Relaxed crystal structures

Li2HfI6 (P-31m), relaxed in r2SCAN+rVV10:
{"group": "P-31m", "cell": {"a": 7.204, "c": 6.598}, "sites": [["Li", "2d", "1/3", "2/3", 0.5], ["Hf", "1a", 0, 0, 0], ["I", "6k", 0.3254, 0, 0.2432]]}

K2HfI6 (Fm-3m), relaxed in r2SCAN+rVV10:
{"group": "Fm-3m", "cell": {"a": 11.41}, "sites": [["K", "8c", 0.25, 0.25, 0.25], ["Hf", "4a", 0, 0, 0], ["I", "24e", 0.2484, 0, 0]]}

Li2HfI6 (P312), relaxed in r2SCAN+rVV10:
{"group": "P312", "cell": {"a": 7.211, "c": 6.689}, "sites": [["Li", "1c", "1/3", "2/3", 0], ["Li", "1f", "2/3", "1/3", 0.5], ["Hf", "1a", 0, 0, 0], ["I", "6l", 0.3188, -0.0061, 0.2457]]}

Li2HfI6 (R3), relaxed in r2SCAN+rVV10:
{"group": "R3", "cell": {"a": 7.221, "c": 20.071}, "sites": [["Li", "3a", 0, 0, 0.322], ["Li", "3a", 0, 0, 0.503], ["Hf", "3a", 0, 0, -0.005], ["I", "9b", 0.3215, -0.0044, 0.0744], ["I", "9b", 0.0054, -0.316, -0.0896]]}

Li2HfI6 (R-3), relaxed in r2SCAN+rVV10:
{"group": "R-3", "cell": {"a": 7.259, "c": 20.037}, "sites": [["Li", "6c", 0, 0, 0.1787], ["Hf", "3a", 0, 0, 0], ["I", "18f", 0.3112, -0.0143, 0.0824]]}

Li2HfI6 (R3), relaxed in r2SCAN+rVV10:
{"group": "R3", "cell": {"a": 7.193, "c": 20.447}, "sites": [["Li", "3a", 0, 0, 0.352], ["Li", "3a", 0, 0, 0.1827], ["Hf", "3a", 0, 0, 0.0098], ["I", "9b", 0.3197, 0.0017, 0.0933], ["I", "9b", -0.0015, -0.3261, -0.0687]]}

Li2HfI6 (C2), relaxed in r2SCAN+rVV10:
{"group": "C2", "cell": {"a": 7.266, "b": 12.492, "c": 7.208, "beta": 108.8}, "sites": [["Li", "2a", 0, 0.3333, 0], ["Li", "2b", 0, 0.8599, 0.5], ["Hf", "2a", 0, 0.0076, 0], ["I", "4c", 0.75, 0.004, 0.2349], ["I", "4c", 0.2328, 0.1666, 0.245], ["I", "4c", 0.235, 0.8461, 0.2457]]}
